Relaxed structures: I41/a CaWO4(001) on I41/a SrWO4(001)

1 cell of CaWO4(001) on 1 of SrWO4(001), with [100] along [100]; the film is strained by +3.5% and +3.5% in the plane and −2.8% along its normal. The learned potential PET-MAD placed the film on the substrate, for up to three pairs of terminations. DFT then relaxed up to 6 Å on each side of the interface, with the rest of the substrate held and the rest of the film rigid, and the same atoms of each slab alone.

The interface (7 Ca, 56 O, 7 Sr and 14 W atoms), relaxed in r2SCAN+rVV10:
84
Lattice="5.4062 0 0 0 5.4062 0 0 0 53.76" pbc="T T F"
O 4.549 1.18 7.379
O 0.85 4.234 7.378
Sr 2.697 2.704 8.33
W 5.401 0.002 8.379
O 1.288 0.875 9.297
O 4.111 4.533 9.296
O 4.134 1.89 10.284
O 1.267 3.517 10.286
W 5.404 2.703 11.247
Sr 2.701 0 11.259
O 0.777 1.449 12.246
O 4.627 3.958 12.246
O 3.48 1.431 13.245
O 1.926 3.975 13.245
Sr 0 0 14.234
W 2.703 2.703 14.234
O 1.431 1.926 15.223
O 3.975 3.48 15.223
O 3.975 0.777 16.206
O 1.431 4.629 16.206
W 2.703 0 17.195
Sr 0 2.703 17.195
O 1.926 1.272 18.183
O 3.48 4.134 18.183
O 4.629 1.272 19.167
O 0.777 4.134 19.167
W 0 0 20.155
Sr 2.703 2.703 20.155
O 1.272 0.777 21.144
O 4.134 4.629 21.144
O 4.127 1.93 22.133
O 1.28 3.477 22.132
Sr 2.703 0 23.13
W 0 2.704 23.109
O 0.757 1.428 24.101
O 4.65 3.979 24.1
O 3.442 1.439 25.132
O 1.965 3.969 25.133
Sr 0.001 0.001 26.075
W 2.703 2.704 26.148
O 1.39 1.946 27.107
O 4.017 3.46 27.107
O 3.942 0.807 27.993
O 1.466 4.599 27.992
Ca 0.001 2.703 28.939
W 2.704 5.405 28.992
O 1.887 1.292 29.936
O 3.522 4.111 29.935
O 4.601 1.261 30.725
O 0.808 4.144 30.725
Ca 2.704 2.702 31.701
W 0.001 5.405 31.712
O 1.28 0.808 32.681
O 4.127 4.597 32.678
O 4.16 1.867 33.458
O 1.248 3.536 33.457
Ca 2.706 0 34.446
W 0.002 2.701 34.445
O 0.843 1.457 35.433
O 4.579 3.955 35.428
O 3.546 1.46 36.192
O 1.876 3.953 36.196
Ca 0.004 0.001 37.181
W 2.705 2.702 37.182
O 1.454 1.868 38.167
O 3.953 3.535 38.169
O 3.951 0.833 38.93
O 1.457 4.57 38.931
Ca 0.003 2.703 39.919
W 2.705 5.404 39.918
O 1.875 1.252 40.901
O 3.546 4.16 40.906
O 4.602 1.275 41.702
O 0.817 4.133 41.703
Ca 2.709 2.704 42.711
W 0.002 5.405 42.666
O 1.267 0.848 43.617
O 4.146 4.554 43.621
O 4.085 1.785 44.494
O 1.333 3.612 44.502
Ca 2.706 5.403 45.315
W 0.008 2.694 45.375
O 0.892 1.525 46.35
O 4.528 3.854 46.356

The strained slab of I41/a CaWO4(001) alone (7 Ca, 28 O and 7 W atoms), relaxed in r2SCAN+rVV10:
42
Lattice="5.4062 0 0 0 5.4062 0 0 0 32" pbc="T T F"
O 3.845 0.876 6.832
O 1.543 4.532 6.833
W 2.696 5.405 7.831
Ca 5.402 2.704 7.88
O 1.776 1.321 8.713
O 3.619 4.082 8.707
O 4.54 1.26 9.558
O 0.86 4.148 9.557
W 5.405 0.002 10.513
Ca 2.702 2.703 10.488
O 1.263 0.815 11.489
O 4.141 4.592 11.485
O 4.16 1.868 12.276
O 1.248 3.537 12.275
Ca 2.706 0 13.264
W 0.002 2.702 13.263
O 4.579 3.955 14.246
O 0.843 1.458 14.251
O 3.546 1.46 15.01
O 1.876 3.953 15.014
Ca 0.004 0.001 15.999
W 2.705 2.702 16
O 1.454 1.868 16.985
O 3.953 3.535 16.987
O 3.951 0.833 17.748
O 1.457 4.571 17.749
Ca 0.003 2.703 18.737
W 2.705 5.405 18.736
O 1.875 1.252 19.719
O 3.546 4.161 19.724
O 4.602 1.275 20.52
O 0.817 4.134 20.521
Ca 2.709 2.704 21.529
W 0.002 5.405 21.484
O 1.267 0.848 22.435
O 4.146 4.554 22.439
O 4.085 1.785 23.312
O 1.333 3.613 23.32
Ca 2.706 5.403 24.133
W 0.008 2.694 24.193
O 0.892 1.525 25.168
O 4.528 3.855 25.174
